Relaxed crystal structures

ErSiH (Cmcm), relaxed in r2SCAN:
{"group": "Cmcm", "cell": {"a": 3.936, "b": 11.432, "c": 3.823}, "sites": [["Er", "4c", 0, 0.1478, 0.25], ["Si", "4c", 0, 0.4409, 0.25], ["H", "4c", 0, 0.7451, 0.25]]}
